Relaxed structures from a DFT study of the etch step (*O)2SiF2 + HF(g) + HF(g) → (*O)SiF3 + *OH + HF(g) (HF breaking the Si-O back bond, with a second HF as the proton's relay) on α-quartz SiO2(0001) with 9.7 geminal silanols per nm²

They can include metastable forms and reference structures, such as a clean host or a free molecule. Learned potentials proposed many of the starting structures, and made any amorphous part.

A slab (F2H26O82Si35), relaxed in r2SCAN+rVV10 with the first 56 atoms held:
145
Lattice="12.8783 0 0 -6.4392 11.153 0 0 0 27.5" pbc="T T F"
O 4.898 0.035 6
H 0.004 0.703 6.009
O 0.299 1.628 6
H 8.283 2.296 6.009
O 8.578 3.221 6
H 3.683 3.89 6.009
O 3.978 4.815 6
H -0.916 5.483 6.009
O -0.621 6.408 6
H 7.363 7.076 6.009
O 7.658 8.001 6
H 2.764 8.669 6.009
O 3.058 9.595 6
H -1.836 10.263 6.009
H 6.634 0.006 6.192
H 2.035 1.599 6.192
H 10.314 3.192 6.192
H 5.714 4.786 6.192
H 1.115 6.379 6.192
H -3.484 7.972 6.192
H 4.794 9.565 6.192
O 7.541 0.274 6.441
O 2.942 1.867 6.441
O -1.658 3.46 6.441
O 6.621 5.053 6.441
O 2.022 6.647 6.441
O -2.578 8.24 6.441
O 5.701 9.833 6.441
Si 4.106 0.968 7.098
Si -0.493 2.562 7.098
Si 7.786 4.155 7.098
Si 3.187 5.748 7.098
Si -1.413 7.341 7.098
Si 6.866 8.935 7.098
Si 2.267 10.528 7.098
O 9.677 0.513 7.697
O 5.077 2.107 7.697
O 0.478 3.7 7.697
O 8.757 5.293 7.697
O 4.157 6.887 7.697
O -0.442 8.48 7.697
O -5.042 10.073 7.697
O -0.869 1.538 8.291
O 7.41 3.131 8.291
O 2.81 4.724 8.291
O -1.789 6.317 8.291
O 6.49 7.911 8.291
O 1.891 9.504 8.291
O -2.709 11.097 8.291
Si 10.744 0.739 8.89
Si 6.144 2.333 8.89
Si 1.545 3.926 8.89
Si -3.054 5.519 8.89
Si 5.225 7.113 8.89
Si 0.625 8.706 8.89
Si -3.974 10.299 8.89
O 6.637 0.912 9.468
O 2.03 2.513 9.496
O 10.296 4.104 9.494
O 5.699 5.692 9.481
O 1.084 7.287 9.497
O -3.501 8.882 9.488
O 4.788 10.473 9.478
O 10.053 1.572 10.087
O 5.472 3.162 10.101
O 0.854 4.761 10.089
O 9.144 6.366 10.095
O 4.541 7.947 10.092
O -0.061 9.54 10.089
O -4.649 11.133 10.097
Si 1.735 1.474 10.697
Si 10.013 3.063 10.7
Si 5.431 4.661 10.696
Si 0.812 6.25 10.707
Si -3.77 7.858 10.709
Si 4.494 9.444 10.688
Si -0.098 11.037 10.676
O 4.872 0.117 11.304
O 0.271 1.675 11.34
O 3.033 9.673 11.335
O 8.556 3.279 11.36
O 3.969 4.859 11.355
O -0.63 6.458 11.408
O 7.671 8.103 11.407
O 7.447 0.107 11.83
O -1.73 3.277 11.829
O 6.567 4.908 11.818
O 1.961 6.476 11.822
O -2.623 8.102 11.825
O 5.619 9.674 11.825
O 2.855 1.689 11.852
Si 4.184 1.012 12.454
Si -0.434 2.582 12.482
Si 7.866 4.221 12.484
Si 3.264 5.79 12.472
Si -1.349 7.396 12.517
Si 6.904 8.999 12.515
Si 2.334 10.6 12.464
O 9.807 0.572 12.962
O 5.233 2.095 13.008
O 0.642 3.678 12.976
O 8.949 5.299 12.991
O 4.326 6.882 12.985
O -0.286 8.497 13.034
O -4.963 10.148 13.061
O 3.781 0.082 13.728
O -0.843 1.702 13.771
O 7.405 3.372 13.779
O 2.819 4.929 13.77
O -1.828 6.595 13.831
O 6.47 8.136 13.801
O 1.927 9.726 13.765
Si -3.93 10.417 14.247
Si 10.756 0.832 14.262
Si 6.176 2.455 14.281
Si 1.549 4.061 14.258
Si -3 5.572 14.306
Si 5.239 7.209 14.291
Si 0.703 8.813 14.278
O -2.103 4.313 14.817
O 6.001 5.946 14.949
O 1.428 7.533 14.947
F -3.383 9.098 14.91
O 4.954 10.673 14.915
O 6.94 1.209 14.971
O 2.286 2.802 14.985
H 10.361 3.481 15.127
H 1.001 6.672 15.137
H 6.546 0.345 15.194
H -0.339 4.758 15.206
H 5.586 5.096 15.187
H 4.513 9.84 15.152
H 8.938 1.612 15.307
O 9.896 1.773 15.293
H 4.299 3.144 15.292
O 5.253 3.323 15.316
O 0.622 4.95 15.263
H 8.002 6.199 15.348
H 3.342 7.828 15.293
O 4.293 8.037 15.331
F 1.808 0.074 15.408
H 1.783 2.076 15.369
O -0.13 9.722 15.364
O 8.959 6.153 15.491
H -1.015 9.418 15.588

A slab (F4H28O82Si35), relaxed in r2SCAN+rVV10 with the first 56 atoms held:
149
Lattice="12.8783 0 0 -6.4392 11.153 0 0 0 27.5" pbc="T T F"
O 4.898 0.035 6
H 0.004 0.703 6.009
O 0.299 1.628 6
H 8.283 2.296 6.009
O 8.578 3.221 6
H 3.683 3.89 6.009
O 3.978 4.815 6
H -0.916 5.483 6.009
O -0.621 6.408 6
H 7.363 7.076 6.009
O 7.658 8.001 6
H 2.764 8.669 6.009
O 3.058 9.595 6
H -1.836 10.263 6.009
H 6.634 0.006 6.192
H 2.035 1.599 6.192
H 10.314 3.192 6.192
H 5.714 4.786 6.192
H 1.115 6.379 6.192
H -3.484 7.972 6.192
H 4.794 9.565 6.192
O 7.541 0.274 6.441
O 2.942 1.867 6.441
O -1.658 3.46 6.441
O 6.621 5.053 6.441
O 2.022 6.647 6.441
O -2.578 8.24 6.441
O 5.701 9.833 6.441
Si 4.106 0.968 7.098
Si -0.493 2.562 7.098
Si 7.786 4.155 7.098
Si 3.187 5.748 7.098
Si -1.413 7.341 7.098
Si 6.866 8.935 7.098
Si 2.267 10.528 7.098
O 9.677 0.513 7.697
O 5.077 2.107 7.697
O 0.478 3.7 7.697
O 8.757 5.293 7.697
O 4.157 6.887 7.697
O -0.442 8.48 7.697
O -5.042 10.073 7.697
O -0.869 1.538 8.291
O 7.41 3.131 8.291
O 2.81 4.724 8.291
O -1.789 6.317 8.291
O 6.49 7.911 8.291
O 1.891 9.504 8.291
O -2.709 11.097 8.291
Si 10.744 0.739 8.89
Si 6.144 2.333 8.89
Si 1.545 3.926 8.89
Si -3.054 5.519 8.89
Si 5.225 7.113 8.89
Si 0.625 8.706 8.89
Si -3.974 10.299 8.89
O 6.634 0.91 9.464
O 2.018 2.509 9.496
O 10.298 4.108 9.506
O 5.706 5.691 9.474
O 1.083 7.286 9.493
O -3.499 8.88 9.481
O 4.784 10.473 9.482
O 10.058 1.576 10.089
O 5.478 3.161 10.102
O 0.854 4.761 10.09
O 9.141 6.366 10.092
O 4.546 7.946 10.095
O -0.063 9.539 10.089
O -4.649 11.132 10.099
Si 1.735 1.473 10.703
Si 10.024 3.064 10.712
Si 5.437 4.663 10.691
Si 0.809 6.251 10.705
Si -3.768 7.859 10.702
Si 4.494 9.442 10.691
Si -0.104 11.037 10.673
O 4.871 0.118 11.308
O 3.971 4.862 11.336
O 3.028 9.656 11.335
O 0.279 1.666 11.367
O 8.569 3.277 11.383
O -0.632 6.461 11.405
O 7.669 8.105 11.394
O 7.448 0.107 11.822
O 2.864 1.7 11.844
O -1.717 3.267 11.842
O 6.574 4.912 11.812
O 1.962 6.48 11.815
O -2.623 8.106 11.816
O 5.615 9.678 11.834
Si 4.186 1.021 12.455
Si -0.424 2.574 12.51
Si 7.869 4.229 12.492
Si 3.264 5.786 12.457
Si -1.349 7.402 12.512
Si 6.915 9.006 12.504
Si 2.319 10.58 12.456
O 9.812 0.535 12.959
O 5.239 2.106 12.998
O 0.649 3.657 13.022
O 8.947 5.312 13
O 4.332 6.88 12.961
O -0.282 8.501 13.026
O -4.951 10.15 13.051
O 3.782 0.102 13.732
O 2.83 4.923 13.75
O -0.867 1.678 13.785
O 7.389 3.397 13.792
O -1.828 6.608 13.828
O 6.471 8.149 13.794
O 1.914 9.732 13.77
Si -3.906 10.394 14.239
Si 10.696 0.879 14.267
Si 6.155 2.483 14.286
Si 1.57 4.068 14.294
Si -2.999 5.591 14.314
Si 5.224 7.236 14.268
Si 0.688 8.818 14.284
O -2.098 4.339 14.83
F -3.312 9.049 14.811
O 6.919 1.239 14.986
O 5.933 5.992 15.003
O 1.427 7.552 14.958
O 2.285 2.831 15.06
H 1.016 6.677 15.146
H 4.448 9.8 15.058
O 4.807 10.724 15.068
H 6.524 0.376 15.207
H 10.354 3.526 15.167
H 5.528 5.123 15.191
O 4.266 8.152 15.235
H 8.876 1.66 15.31
O 9.832 1.837 15.262
H 4.263 3.161 15.3
O 5.218 3.357 15.299
H -0.305 4.791 15.255
O 0.65 5.008 15.262
H 3.321 7.905 15.252
H 8.005 6.232 15.363
O -0.152 9.733 15.357
F -4.614 11.104 15.446
O 8.961 6.174 15.498
H -1.039 9.43 15.577
H 1.757 2.402 15.765
H 5.508 10.913 16.379
F 0.583 2.14 16.951
H 0.206 1.267 17.094
F 5.956 11.098 17.229

A slab (F4H28O82Si35), relaxed in r2SCAN+rVV10 with the first 56 atoms held:
149
Lattice="12.8783 0 0 -6.4392 11.153 0 0 0 27.5" pbc="T T F"
O 4.898 0.035 6
H 0.004 0.703 6.009
O 0.299 1.628 6
H 8.283 2.296 6.009
O 8.578 3.221 6
H 3.683 3.89 6.009
O 3.978 4.815 6
H -0.916 5.483 6.009
O -0.621 6.408 6
H 7.363 7.076 6.009
O 7.658 8.001 6
H 2.764 8.669 6.009
O 3.058 9.595 6
H -1.836 10.263 6.009
H 6.634 0.006 6.192
H 2.035 1.599 6.192
H 10.314 3.192 6.192
H 5.714 4.786 6.192
H 1.115 6.379 6.192
H -3.484 7.972 6.192
H 4.794 9.565 6.192
O 7.541 0.274 6.441
O 2.942 1.867 6.441
O -1.658 3.46 6.441
O 6.621 5.053 6.441
O 2.022 6.647 6.441
O -2.578 8.24 6.441
O 5.701 9.833 6.441
Si 4.106 0.968 7.098
Si -0.493 2.562 7.098
Si 7.786 4.155 7.098
Si 3.187 5.748 7.098
Si -1.413 7.341 7.098
Si 6.866 8.935 7.098
Si 2.267 10.528 7.098
O 9.677 0.513 7.697
O 5.077 2.107 7.697
O 0.478 3.7 7.697
O 8.757 5.293 7.697
O 4.157 6.887 7.697
O -0.442 8.48 7.697
O -5.042 10.073 7.697
O -0.869 1.538 8.291
O 7.41 3.131 8.291
O 2.81 4.724 8.291
O -1.789 6.317 8.291
O 6.49 7.911 8.291
O 1.891 9.504 8.291
O -2.709 11.097 8.291
Si 10.744 0.739 8.89
Si 6.144 2.333 8.89
Si 1.545 3.926 8.89
Si -3.054 5.519 8.89
Si 5.225 7.113 8.89
Si 0.625 8.706 8.89
Si -3.974 10.299 8.89
O 6.635 0.913 9.468
O 2.044 2.525 9.514
O 10.314 4.096 9.466
O 5.676 5.686 9.487
O 1.099 7.303 9.53
O -3.503 8.88 9.485
O 4.8 10.473 9.464
O 10.023 1.56 10.072
O 5.474 3.157 10.107
O 0.843 4.773 10.078
O 9.149 6.36 10.098
O 4.536 7.944 10.089
O -0.067 9.551 10.085
O -4.637 11.142 10.099
Si 1.75 1.479 10.712
Si 9.972 3.059 10.655
Si 5.41 4.656 10.703
Si 0.811 6.25 10.726
Si -3.774 7.856 10.707
Si 4.487 9.445 10.668
Si -0.096 11.046 10.684
O 4.891 0.152 11.342
O 0.27 1.689 11.326
O 8.504 3.319 11.26
O 3.02 9.683 11.293
O 3.949 4.818 11.376
O -0.629 6.486 11.421
O 7.652 8.091 11.378
O 7.459 0.12 11.831
O -1.809 3.237 11.822
O 6.536 4.925 11.83
O -2.636 8.108 11.829
O 5.599 9.671 11.813
O 2.855 1.69 11.886
O 1.947 6.419 11.872
Si -0.486 2.583 12.44
Si 7.862 4.233 12.432
Si 2.345 10.595 12.446
Si 4.181 1.006 12.512
Si 3.237 5.706 12.524
Si -1.362 7.41 12.535
Si 6.887 8.988 12.488
O 9.834 0.554 12.947
O 0.522 3.756 12.905
O 8.951 5.302 12.943
O -4.982 10.142 13.017
O 5.2 2.08 13.145
O 4.292 6.777 13.079
O -0.32 8.518 13.081
O 3.748 0.037 13.742
O 7.463 3.328 13.7
O 1.955 9.692 13.724
O -0.822 1.704 13.759
O 2.768 4.788 13.793
O -1.846 6.581 13.827
O 6.448 8.116 13.763
Si 1.388 4.08 14.217
Si -3.952 10.332 14.228
Si 10.775 0.816 14.251
Si 6.276 2.436 14.316
Si -3.023 5.556 14.281
Si 5.25 7.19 14.325
Si 0.71 8.835 14.293
O -2.119 4.293 14.782
F -3.453 8.955 14.785
O 4.999 10.666 14.894
O 7.049 1.187 14.977
H 1.105 1.969 14.966
O 1.792 2.654 14.964
O 6.054 5.977 15.018
O 1.42 7.548 14.965
H 10.345 3.47 15.112
H 6.698 0.29 15.178
H -0.429 4.829 15.213
O 0.536 5.026 15.223
H 0.965 6.703 15.157
H 4.57 9.831 15.151
H 8.957 1.574 15.308
O 9.916 1.745 15.287
H 5.703 5.095 15.255
H 7.97 6.17 15.335
H 3.366 7.858 15.321
O 5.545 3.39 15.421
O 4.319 8.056 15.351
O -0.009 9.817 15.378
F -4.694 11.1 15.392
O 8.927 6.087 15.476
H -0.892 9.693 15.747
H 2.781 2.29 15.916
H 4.866 2.987 15.984
F 3.505 2.038 16.562
H 3.905 0.468 16.71
F -2.243 10.723 16.712

A slab (F4H28O82Si35), relaxed in r2SCAN+rVV10 with the first 56 atoms held:
149
Lattice="12.8783 0 0 -6.4392 11.153 0 0 0 27.5" pbc="T T F"
O 4.898 0.035 6
H 0.004 0.703 6.009
O 0.299 1.628 6
H 8.283 2.296 6.009
O 8.578 3.221 6
H 3.683 3.89 6.009
O 3.978 4.815 6
H -0.916 5.483 6.009
O -0.621 6.408 6
H 7.363 7.076 6.009
O 7.658 8.001 6
H 2.764 8.669 6.009
O 3.058 9.595 6
H -1.836 10.263 6.009
H 6.634 0.006 6.192
H 2.035 1.599 6.192
H 10.314 3.192 6.192
H 5.714 4.786 6.192
H 1.115 6.379 6.192
H -3.484 7.972 6.192
H 4.794 9.565 6.192
O 7.541 0.274 6.441
O 2.942 1.867 6.441
O -1.658 3.46 6.441
O 6.621 5.053 6.441
O 2.022 6.647 6.441
O -2.578 8.24 6.441
O 5.701 9.833 6.441
Si 4.106 0.968 7.098
Si -0.493 2.562 7.098
Si 7.786 4.155 7.098
Si 3.187 5.748 7.098
Si -1.413 7.341 7.098
Si 6.866 8.935 7.098
Si 2.267 10.528 7.098
O 9.677 0.513 7.697
O 5.077 2.107 7.697
O 0.478 3.7 7.697
O 8.757 5.293 7.697
O 4.157 6.887 7.697
O -0.442 8.48 7.697
O -5.042 10.073 7.697
O -0.869 1.538 8.291
O 7.41 3.131 8.291
O 2.81 4.724 8.291
O -1.789 6.317 8.291
O 6.49 7.911 8.291
O 1.891 9.504 8.291
O -2.709 11.097 8.291
Si 10.744 0.739 8.89
Si 6.144 2.333 8.89
Si 1.545 3.926 8.89
Si -3.054 5.519 8.89
Si 5.225 7.113 8.89
Si 0.625 8.706 8.89
Si -3.974 10.299 8.89
O 6.643 0.907 9.453
O 2.026 2.511 9.492
O 10.296 4.109 9.502
O 5.711 5.701 9.5
O 1.129 7.285 9.456
O -3.519 8.883 9.51
O 4.789 10.483 9.5
O 10.043 1.59 10.082
O 5.487 3.163 10.107
O 0.835 4.756 10.076
O 9.139 6.364 10.1
O 4.529 7.95 10.08
O -0.063 9.529 10.092
O -4.656 11.132 10.093
Si 1.726 1.472 10.692
Si 10.019 3.076 10.718
Si 5.436 4.661 10.708
Si 0.8 6.257 10.656
Si -3.791 7.852 10.725
Si 4.471 9.438 10.692
Si -0.106 11.035 10.66
O 4.853 0.125 11.252
O 0.263 1.663 11.337
O 3.955 4.852 11.33
O -0.661 6.533 11.271
O 3.002 9.664 11.316
O 8.597 3.354 11.432
O 7.644 8.079 11.433
O 7.425 0.106 11.825
O 2.844 1.692 11.844
O -1.711 3.281 11.835
O 1.906 6.445 11.814
O 6.552 4.899 11.856
O -2.663 8.089 11.863
O 5.582 9.64 11.853
Si 4.176 1.002 12.422
Si 3.224 5.774 12.439
Si -0.434 2.558 12.493
Si -1.337 7.389 12.464
Si 6.867 8.97 12.538
Si 2.304 10.579 12.457
Si 7.838 4.228 12.569
O 9.789 0.545 12.948
O 4.255 6.919 12.908
O 5.223 2.075 12.991
O 0.647 3.641 13.003
O -0.301 8.485 13.03
O -5.009 10.104 13.12
O 8.829 5.341 13.206
O 3.787 0.04 13.668
O 2.826 4.907 13.749
O -1.713 6.423 13.692
O 1.901 9.699 13.747
O -0.855 1.652 13.761
O 7.38 3.304 13.807
O 6.409 8.085 13.833
Si 10.746 0.779 14.246
Si -3.87 10.333 14.222
Si 6.149 2.382 14.293
Si 1.583 4.014 14.266
Si -2.891 5.523 14.33
Si 5.126 7.139 14.255
Si 0.687 8.78 14.287
F -3.292 8.958 14.721
O -2.1 4.193 14.797
O 5.846 5.835 14.836
O 6.911 1.115 14.945
O 2.345 2.74 14.946
O 1.437 7.476 14.892
O 4.941 10.603 14.873
H 10.337 3.374 15.111
H 5.436 5.006 15.139
H 4.469 9.796 15.141
H 6.504 0.275 15.232
H 0.988 6.655 15.174
H 8.929 1.534 15.312
O 9.886 1.7 15.298
H 4.259 3.021 15.305
O 5.213 3.212 15.344
H -0.275 4.663 15.292
O 0.681 4.861 15.325
H 3.261 7.781 15.29
O 4.217 7.98 15.311
H 7.124 8.187 15.316
H 1.852 2.044 15.393
O -0.113 9.646 15.412
F -4.49 11.072 15.469
O -3.428 6.263 15.68
H 8.636 6.795 15.753
H -0.727 9.122 15.956
F 7.505 8.04 16.173
H -2.259 7.138 16.297
F -1.465 7.601 16.593

A slab (F4H28O82Si35), relaxed in r2SCAN+rVV10 with the first 56 atoms held:
149
Lattice="12.8783 0 0 -6.4392 11.153 0 0 0 27.5" pbc="T T F"
O 4.898 0.035 6
H 0.004 0.703 6.009
O 0.299 1.628 6
H 8.283 2.296 6.009
O 8.578 3.221 6
H 3.683 3.89 6.009
O 3.978 4.815 6
H -0.916 5.483 6.009
O -0.621 6.408 6
H 7.363 7.076 6.009
O 7.658 8.001 6
H 2.764 8.669 6.009
O 3.058 9.595 6
H -1.836 10.263 6.009
H 6.634 0.006 6.192
H 2.035 1.599 6.192
H 10.314 3.192 6.192
H 5.714 4.786 6.192
H 1.115 6.379 6.192
H -3.484 7.972 6.192
H 4.794 9.565 6.192
O 7.541 0.274 6.441
O 2.942 1.867 6.441
O -1.658 3.46 6.441
O 6.621 5.053 6.441
O 2.022 6.647 6.441
O -2.578 8.24 6.441
O 5.701 9.833 6.441
Si 4.106 0.968 7.098
Si -0.493 2.562 7.098
Si 7.786 4.155 7.098
Si 3.187 5.748 7.098
Si -1.413 7.341 7.098
Si 6.866 8.935 7.098
Si 2.267 10.528 7.098
O 9.677 0.513 7.697
O 5.077 2.107 7.697
O 0.478 3.7 7.697
O 8.757 5.293 7.697
O 4.157 6.887 7.697
O -0.442 8.48 7.697
O -5.042 10.073 7.697
O -0.869 1.538 8.291
O 7.41 3.131 8.291
O 2.81 4.724 8.291
O -1.789 6.317 8.291
O 6.49 7.911 8.291
O 1.891 9.504 8.291
O -2.709 11.097 8.291
Si 10.744 0.739 8.89
Si 6.144 2.333 8.89
Si 1.545 3.926 8.89
Si -3.054 5.519 8.89
Si 5.225 7.113 8.89
Si 0.625 8.706 8.89
Si -3.974 10.299 8.89
O 6.637 0.911 9.466
O 2.025 2.511 9.493
O 10.294 4.102 9.493
O 5.701 5.694 9.488
O 1.1 7.292 9.499
O -3.498 8.884 9.49
O 4.789 10.472 9.473
O 10.049 1.571 10.085
O 5.475 3.161 10.102
O 0.856 4.765 10.088
O 9.144 6.367 10.096
O 4.534 7.944 10.089
O -0.064 9.54 10.088
O -4.651 11.132 10.097
Si 1.727 1.474 10.696
Si 10.005 3.062 10.698
Si 5.431 4.66 10.7
Si 0.82 6.254 10.707
Si -3.765 7.859 10.711
Si 4.479 9.443 10.678
Si -0.101 11.038 10.674
O 4.867 0.125 11.298
O 0.264 1.675 11.339
O 3.015 9.675 11.312
O 8.549 3.284 11.358
O 3.967 4.85 11.354
O -0.622 6.482 11.394
O 7.673 8.112 11.405
O 7.439 0.109 11.833
O 2.848 1.696 11.848
O -1.743 3.273 11.831
O 6.56 4.902 11.831
O 1.963 6.463 11.834
O -2.621 8.101 11.829
O 5.596 9.666 11.824
Si 4.177 1.019 12.447
Si -0.447 2.579 12.48
Si 7.86 4.212 12.493
Si 3.26 5.766 12.483
Si -1.341 7.398 12.522
Si 6.887 9.001 12.504
Si 2.325 10.589 12.457
O 9.808 0.555 12.954
O 5.217 2.097 13.02
O 0.621 3.684 12.971
O 8.933 5.291 13.018
O 4.325 6.85 13.007
O -5 10.177 13.047
O -0.293 8.502 13.061
O 3.768 0.081 13.716
O 1.931 9.706 13.749
O -0.852 1.697 13.771
O 7.406 3.345 13.779
O 2.818 4.881 13.769
O -1.802 6.544 13.804
O 6.469 8.135 13.795
Si -3.872 10.296 14.165
Si 10.751 0.818 14.257
Si 6.176 2.435 14.289
Si 1.531 4.039 14.258
Si -2.989 5.563 14.313
Si 5.247 7.199 14.298
Si 0.709 8.807 14.303
F -3.309 8.896 14.598
O -2.118 4.291 14.833
O 1.44 7.509 14.939
O 4.965 10.664 14.911
O 6.928 1.18 14.971
O 2.228 2.743 14.973
O 6.022 5.948 14.964
H 10.337 3.465 15.144
H 4.523 9.83 15.146
H 6.54 0.318 15.222
H -0.341 4.747 15.231
H 5.613 5.095 15.201
H 0.997 6.665 15.158
H 8.925 1.575 15.305
O 9.883 1.742 15.294
H 4.316 3.142 15.314
O 5.27 3.316 15.331
O 0.623 4.919 15.286
H 3.354 7.823 15.304
O 4.305 8.033 15.338
H 8.034 6.214 15.371
O -0.07 9.715 15.413
H 1.678 2.145 15.487
O 8.993 6.187 15.501
F -4.492 10.865 15.524
H -0.7 9.241 15.984
F -1.702 8.035 16.794
H -4.42 9.588 16.842
H -2.633 8.151 16.87
F -4.129 8.875 17.369

A slab (F3H27O82Si35), relaxed in r2SCAN+rVV10 with the first 56 atoms held:
147
Lattice="12.8783 0 0 -6.4392 11.153 0 0 0 27.5" pbc="T T F"
O 4.898 0.035 6
H 0.004 0.703 6.009
O 0.299 1.628 6
H 8.283 2.296 6.009
O 8.578 3.221 6
H 3.683 3.89 6.009
O 3.978 4.815 6
H -0.916 5.483 6.009
O -0.621 6.408 6
H 7.363 7.076 6.009
O 7.658 8.001 6
H 2.764 8.669 6.009
O 3.058 9.595 6
H -1.836 10.263 6.009
H 6.634 0.006 6.192
H 2.035 1.599 6.192
H 10.314 3.192 6.192
H 5.714 4.786 6.192
H 1.115 6.379 6.192
H -3.484 7.972 6.192
H 4.794 9.565 6.192
O 7.541 0.274 6.441
O 2.942 1.867 6.441
O -1.658 3.46 6.441
O 6.621 5.053 6.441
O 2.022 6.647 6.441
O -2.578 8.24 6.441
O 5.701 9.833 6.441
Si 4.106 0.968 7.098
Si -0.493 2.562 7.098
Si 7.786 4.155 7.098
Si 3.187 5.748 7.098
Si -1.413 7.341 7.098
Si 6.866 8.935 7.098
Si 2.267 10.528 7.098
O 9.677 0.513 7.697
O 5.077 2.107 7.697
O 0.478 3.7 7.697
O 8.757 5.293 7.697
O 4.157 6.887 7.697
O -0.442 8.48 7.697
O -5.042 10.073 7.697
O -0.869 1.538 8.291
O 7.41 3.131 8.291
O 2.81 4.724 8.291
O -1.789 6.317 8.291
O 6.49 7.911 8.291
O 1.891 9.504 8.291
O -2.709 11.097 8.291
Si 10.744 0.739 8.89
Si 6.144 2.333 8.89
Si 1.545 3.926 8.89
Si -3.054 5.519 8.89
Si 5.225 7.113 8.89
Si 0.625 8.706 8.89
Si -3.974 10.299 8.89
O 6.627 0.912 9.48
O 2.049 2.523 9.513
O 10.297 4.107 9.5
O 5.704 5.695 9.48
O 1.085 7.29 9.506
O -3.484 8.888 9.484
O 4.797 10.469 9.463
O 10.05 1.57 10.085
O 5.479 3.163 10.102
O 0.856 4.765 10.09
O 9.141 6.385 10.093
O 4.502 7.933 10.072
O -0.067 9.538 10.087
O -4.655 11.139 10.086
Si 1.741 1.471 10.703
Si 9.999 3.061 10.696
Si 5.435 4.663 10.693
Si 0.831 6.251 10.718
Si -3.739 7.88 10.721
Si 4.444 9.432 10.65
Si -0.127 11.032 10.681
O 2.964 9.7 11.232
O 4.838 0.101 11.297
O 0.262 1.693 11.308
O 8.537 3.278 11.341
O 3.975 4.846 11.355
O -0.589 6.457 11.456
O 7.739 8.216 11.46
O -1.757 3.268 11.841
O 6.57 4.925 11.812
O 1.988 6.472 11.826
O -2.565 8.1 11.807
O 5.516 9.612 11.832
O 7.396 0.094 11.862
O 2.83 1.653 11.894
Si 2.314 10.581 12.42
Si 4.152 0.948 12.486
Si -0.446 2.578 12.46
Si 7.859 4.218 12.473
Si 3.275 5.766 12.484
Si 6.861 9.057 12.524
Si -1.33 7.391 12.553
O 9.791 0.554 12.917
O 0.618 3.667 12.985
O 8.954 5.278 12.992
O 4.337 6.845 13.014
O -5.202 10.382 13.046
O 5.2 2.029 13.057
O -0.298 8.497 13.129
H -5.814 11.044 13.405
O -0.822 1.621 13.714
O 7.385 3.355 13.749
O 1.998 9.65 13.701
O -2.638 11.12 13.727
O 2.821 4.879 13.763
O -1.835 6.57 13.843
O 6.475 8.142 13.789
Si 10.741 0.794 14.216
Si 6.184 2.424 14.287
Si 1.545 4.03 14.259
Si -2.99 5.528 14.307
Si 5.27 7.2 14.297
Si 0.777 8.788 14.304
F -3.712 8.827 14.534
O -2.072 4.266 14.784
Si -3.454 10.34 14.839
O 4.957 10.633 14.849
O 1.485 7.485 14.949
O 7 1.216 14.981
O 2.255 2.749 14.978
O 6.044 5.944 14.957
H 10.39 3.445 15.114
H 1.042 6.633 15.145
H 4.532 9.795 15.11
H 6.678 0.319 15.205
H -0.33 4.742 15.21
H 5.634 5.092 15.194
H 8.939 1.601 15.264
O 9.905 1.736 15.257
H 4.327 3.137 15.314
O 5.281 3.305 15.333
O 0.633 4.922 15.276
H 3.38 7.799 15.323
O 4.327 8.026 15.346
H 1.723 2.079 15.417
H 8.025 6.157 15.368
O 0.109 9.764 15.432
O 8.973 6.037 15.527
F -4.673 11.123 15.465
H -0.745 9.565 15.834
F -2.472 10.254 16.094
